Relaxed structures: F-43m ZnSe(100) on Pmc21 InGaN2(100) [wurtzite (11-20)]

2 cells of ZnSe(100) on 1 of InGaN2(100), with [001] along [001]; the film is strained by +3.6% and −3.5% in the plane and +0.2% along its normal. The learned potential PET-MAD placed the film on the substrate, for up to three pairs of terminations. DFT then relaxed up to 6 Å on each side of the interface, with the rest of the substrate held and the rest of the film rigid, and the same atoms of each slab alone.

The interface (14 Ga, 14 In, 28 N, 14 Se and 14 Zn atoms), relaxed in r2SCAN+rVV10:
84
Lattice="5.4497 0 0 0 5.8485 0 0 0 56" pbc="T T F"
N 1.891 2.066 7.317
N 4.616 3.784 7.313
Ga 0.09 2.215 7.64
Ga 2.816 3.635 7.639
In 2.705 0.974 8.951
In 5.43 4.876 8.95
N 4.872 1.088 9.057
N 2.149 4.763 9.057
Ga 0.01 2.002 10.73
N 1.956 2.067 10.679
Ga 2.736 3.847 10.729
N 4.682 3.783 10.677
In 2.726 1.012 12.364
N 4.896 1.078 12.364
In 0.001 4.837 12.364
N 2.172 4.771 12.364
Ga 0.007 1.987 14.035
N 1.951 2.085 14.035
N 4.676 3.763 14.035
Ga 2.732 3.862 14.035
In 2.726 1.012 15.705
N 4.896 1.078 15.705
In 0.001 4.837 15.705
N 2.172 4.771 15.705
Ga 0.007 1.987 17.376
N 1.951 2.085 17.376
N 4.676 3.763 17.376
Ga 2.732 3.862 17.376
In 2.726 1.012 19.047
N 4.896 1.078 19.047
In 0.001 4.837 19.047
N 2.172 4.771 19.047
Ga 0.007 1.987 20.717
N 1.951 2.085 20.717
N 4.676 3.763 20.717
Ga 2.732 3.862 20.717
In 2.726 1.012 22.388
N 4.896 1.078 22.388
In 0.001 4.837 22.388
N 2.172 4.771 22.388
Ga 0.007 1.987 24.058
N 1.951 2.085 24.058
N 4.676 3.763 24.058
Ga 2.732 3.862 24.058
In 2.709 1.015 25.744
N 4.887 1.095 25.731
In 0 4.849 25.723
N 2.166 4.775 25.68
Ga 0.002 2.034 27.368
N 1.945 2.095 27.445
N 4.653 3.8 27.426
Ga 2.699 3.886 27.381
N 2.111 4.804 28.919
N 4.871 1.164 29.037
In 0.046 4.944 29.014
In 2.749 0.933 29.061
Zn 0.038 2.162 30.558
Se 4.599 4.193 31.511
Se 1.991 1.256 31.636
Zn 0.675 5.46 32.914
Zn 3.324 2.707 33.037
Se 4.769 1.193 34.333
Se 2.017 4.154 34.449
Zn 0.633 2.65 35.795
Zn 3.413 5.639 35.801
Se 2.02 1.217 37.209
Se 4.745 4.141 37.209
Zn 3.382 2.679 38.623
Zn 0.657 5.603 38.623
Se 4.745 1.217 40.037
Se 2.02 4.141 40.037
Zn 0.657 2.679 41.451
Zn 3.382 5.603 41.451
Se 2.02 1.217 42.865
Se 4.745 4.141 42.865
Zn 3.382 2.679 44.279
Zn 0.657 5.603 44.279
Se 4.726 1.216 45.693
Se 2.031 4.135 45.691
Zn 0.651 2.678 47.103
Zn 3.376 5.601 47.137
Se 1.833 1.058 48.582
Se 4.922 4.3 48.584
Zn 3.374 2.682 48.701

The strained slab of F-43m ZnSe(100) alone (14 Se and 14 Zn atoms), relaxed in r2SCAN+rVV10:
28
Lattice="5.4497 0 0 0 5.8485 0 0 0 30.72" pbc="T T F"
Zn 0.652 2.684 6.699
Se 2.196 1.062 6.817
Se 4.559 4.304 6.819
Zn 3.38 2.679 8.295
Zn 0.657 5.603 8.263
Se 4.761 1.224 9.71
Se 2.001 4.136 9.711
Zn 0.657 2.678 11.129
Zn 3.382 5.603 11.109
Se 2.018 1.214 12.53
Se 4.742 4.139 12.53
Zn 3.38 2.677 13.943
Zn 0.655 5.601 13.943
Se 4.742 1.214 15.357
Se 2.018 4.139 15.357
Zn 0.655 2.677 16.771
Zn 3.38 5.601 16.771
Se 2.018 1.214 18.185
Se 4.742 4.139 18.185
Zn 3.38 2.677 19.599
Zn 0.655 5.601 19.599
Se 4.724 1.214 21.013
Se 2.029 4.133 21.011
Zn 0.649 2.676 22.423
Zn 3.373 5.599 22.457
Se 1.831 1.056 23.902
Se 4.92 4.297 23.904
Zn 3.372 2.68 24.021

The interface (14 Ga, 14 In, 28 N, 14 Se and 14 Zn atoms), relaxed in r2SCAN+rVV10:
84
Lattice="5.4497 0 0 0 5.8485 0 0 0 56" pbc="T T F"
N 4.89 1.085 7.493
N 2.165 4.765 7.494
In 2.839 0.889 7.602
In 0.112 4.96 7.599
Ga 0.002 1.978 9.111
N 1.946 2.096 9.104
N 4.671 3.754 9.102
Ga 2.727 3.872 9.111
In 2.729 1.014 10.81
N 4.904 1.08 10.81
In 0.004 4.834 10.81
N 2.178 4.769 10.811
Ga 0.007 1.987 12.471
N 1.951 2.085 12.471
N 4.676 3.763 12.471
Ga 2.732 3.862 12.471
In 2.726 1.012 14.141
N 4.896 1.078 14.141
In 0.001 4.837 14.141
N 2.172 4.771 14.141
Ga 0.007 1.987 15.812
N 1.951 2.085 15.812
N 4.676 3.763 15.812
Ga 2.732 3.862 15.812
In 2.726 1.012 17.483
N 4.896 1.078 17.483
In 0.001 4.837 17.483
N 2.172 4.771 17.483
Ga 0.007 1.987 19.153
N 1.951 2.085 19.153
N 4.676 3.763 19.153
Ga 2.732 3.862 19.153
In 2.726 1.012 20.824
N 4.896 1.078 20.824
In 0.001 4.837 20.824
N 2.172 4.771 20.824
Ga 0.007 1.987 22.494
N 1.951 2.085 22.494
N 4.676 3.763 22.494
Ga 2.732 3.862 22.494
In 2.726 1.012 24.165
N 4.896 1.078 24.165
In 0.001 4.837 24.165
N 2.172 4.771 24.165
Ga 0.013 2.005 25.808
N 1.953 2.072 25.832
Ga 2.725 3.846 25.825
N 4.674 3.78 25.848
N 4.862 1.119 27.474
N 2.165 4.755 27.497
In 0.003 4.899 27.494
In 2.703 0.986 27.558
Ga 0.069 2.148 28.989
Ga 2.754 3.708 29.065
N 1.904 2.053 29.152
N 4.664 3.871 29.215
Zn 5.352 4.986 30.636
Se 4.586 1.288 31.311
Se 2.014 4.26 31.453
Zn 0.707 2.558 32.674
Zn 3.308 5.704 32.892
Se 4.774 4.155 34.129
Se 1.996 1.293 34.282
Zn 3.413 2.777 35.615
Zn 0.614 5.616 35.609
Se 4.736 1.269 37.022
Se 2.011 4.193 37.022
Zn 0.649 2.731 38.436
Zn 3.373 5.655 38.436
Se 2.011 1.269 39.85
Se 4.736 4.193 39.85
Zn 3.373 2.731 41.264
Zn 0.649 5.655 41.264
Se 4.736 1.269 42.677
Se 2.011 4.193 42.677
Zn 0.649 2.731 44.091
Zn 3.373 5.655 44.091
Se 2.022 1.263 45.504
Se 4.717 4.193 45.505
Zn 3.367 2.729 46.95
Zn 0.642 5.655 46.916
Se 4.914 1.428 48.397
Se 1.824 4.035 48.395
Zn 3.365 5.659 48.514

The interface (14 Ga, 14 In, 28 N, 14 Se and 14 Zn atoms), relaxed in r2SCAN+rVV10:
84
Lattice="5.4497 0 0 0 5.8485 0 0 0 56" pbc="T T F"
N 4.89 1.085 6.847
N 2.165 4.765 6.848
In 2.839 0.889 6.956
In 0.112 4.96 6.953
Ga 0.002 1.978 8.465
N 1.946 2.096 8.457
N 4.671 3.754 8.456
Ga 2.727 3.872 8.465
In 2.729 1.014 10.164
N 4.904 1.08 10.164
In 0.004 4.834 10.164
N 2.178 4.769 10.165
Ga 0.007 1.987 11.825
N 1.951 2.085 11.825
N 4.676 3.763 11.825
Ga 2.732 3.862 11.825
In 2.726 1.012 13.495
N 4.896 1.078 13.495
In 0.001 4.837 13.495
N 2.172 4.771 13.495
Ga 0.007 1.987 15.166
N 1.951 2.085 15.166
N 4.676 3.763 15.166
Ga 2.732 3.862 15.166
In 2.726 1.012 16.836
N 4.896 1.078 16.836
In 0.001 4.837 16.836
N 2.172 4.771 16.836
Ga 0.007 1.987 18.507
N 1.951 2.085 18.507
N 4.676 3.763 18.507
Ga 2.732 3.862 18.507
In 2.726 1.012 20.178
N 4.896 1.078 20.178
In 0.001 4.837 20.178
N 2.172 4.771 20.178
Ga 0.007 1.987 21.848
N 1.951 2.085 21.848
N 4.676 3.763 21.848
Ga 2.732 3.862 21.848
In 2.726 1.012 23.519
N 4.896 1.078 23.519
In 0.001 4.837 23.519
N 2.172 4.771 23.519
Ga 2.746 3.859 25.143
Ga 0.008 2.005 25.151
N 1.951 2.086 25.196
N 4.697 3.784 25.244
N 2.146 4.82 26.695
N 4.842 1.058 26.796
In 2.677 1.039 26.924
In 5.426 4.841 27.013
Ga 0.026 2.06 28.284
Ga 2.635 3.921 28.338
N 1.887 2.215 28.557
N 4.479 3.614 28.68
Se 1.243 5.428 29.663
Zn 2.239 1.556 30.47
Zn 4.914 4.182 30.575
Se 3.731 0.026 31.916
Se 0.917 2.829 32.046
Zn 2.364 4.368 33.319
Zn 5.091 1.322 33.461
Se 3.697 2.862 34.768
Se 1.017 5.74 34.825
Zn 2.352 1.381 36.208
Zn 5.077 4.305 36.208
Se 0.99 2.843 37.622
Se 3.715 5.767 37.622
Zn 5.077 1.381 39.036
Zn 2.352 4.305 39.036
Se 3.715 2.843 40.45
Se 0.99 5.767 40.45
Zn 2.352 1.381 41.864
Zn 5.077 4.305 41.864
Se 0.99 2.843 43.277
Se 3.715 5.767 43.277
Zn 5.08 1.406 44.685
Zn 2.344 4.283 44.686
Se 3.712 2.843 46.148
Se 0.987 5.769 46.084
Zn 2.695 1.029 47.436
Zn 4.73 4.662 47.434
Se 3.703 5.759 49.16

The strained slab of F-43m ZnSe(100) alone (14 Se and 14 Zn atoms), relaxed in r2SCAN+rVV10:
28
Lattice="5.4497 0 0 0 5.8485 0 0 0 33.6" pbc="T T F"
Se 0.99 5.766 6.677
Zn 2.003 1.023 8.406
Zn 5.423 4.663 8.405
Se 0.986 2.841 9.692
Se 3.714 5.767 9.759
Zn 5.063 1.406 11.154
Zn 2.362 4.272 11.152
Se 0.987 5.763 12.548
Se 3.711 2.839 12.576
Zn 2.35 1.375 13.971
Zn 5.075 4.3 13.971
Se 0.987 2.838 15.385
Se 3.712 5.762 15.385
Zn 5.075 1.375 16.799
Zn 2.35 4.3 16.799
Se 3.712 2.838 18.213
Se 0.987 5.762 18.213
Zn 2.35 1.375 19.626
Zn 5.075 4.3 19.626
Se 0.987 2.838 21.04
Se 3.712 5.762 21.04
Zn 5.078 1.401 22.448
Zn 2.341 4.278 22.449
Se 0.984 5.764 23.847
Se 3.71 2.838 23.911
Zn 2.693 1.024 25.199
Zn 4.727 4.657 25.197
Se 3.7 5.754 26.923
